Relaxed structures from a DFT study of gaseous MnOF; name: fluorooxomanganese

They can include metastable forms and fragments. An ion may have rearranged or come apart. Learned potentials proposed many of the starting structures.

The neutral form of MnOF (1 F, 1 Mn and 1 O atoms, quintet), relaxed in ωB97X-D3(BJ):
3
pbc="F F F"
Mn -0.005 0.007 0.006
O -0.823 0.995 1.227
F 0.828 -1.002 -1.233

The cation of MnOF (1 F, 1 Mn and 1 O atoms, charge +1, quartet), relaxed in ωB97X-D3(BJ):
3
pbc="F F F"
Mn -0.531 -0.149 -0.225
O -0.403 0.872 1.051
F 0.934 -0.724 -0.826

The anion of MnOF (1 F, 1 Mn and 1 O atoms, charge -1, sextet), relaxed in ωB97X-D3(BJ):
3
pbc="F F F"
Mn 0.014 0.055 -0.041
O 0.342 1.406 -1.031
F -0.356 -1.461 1.071
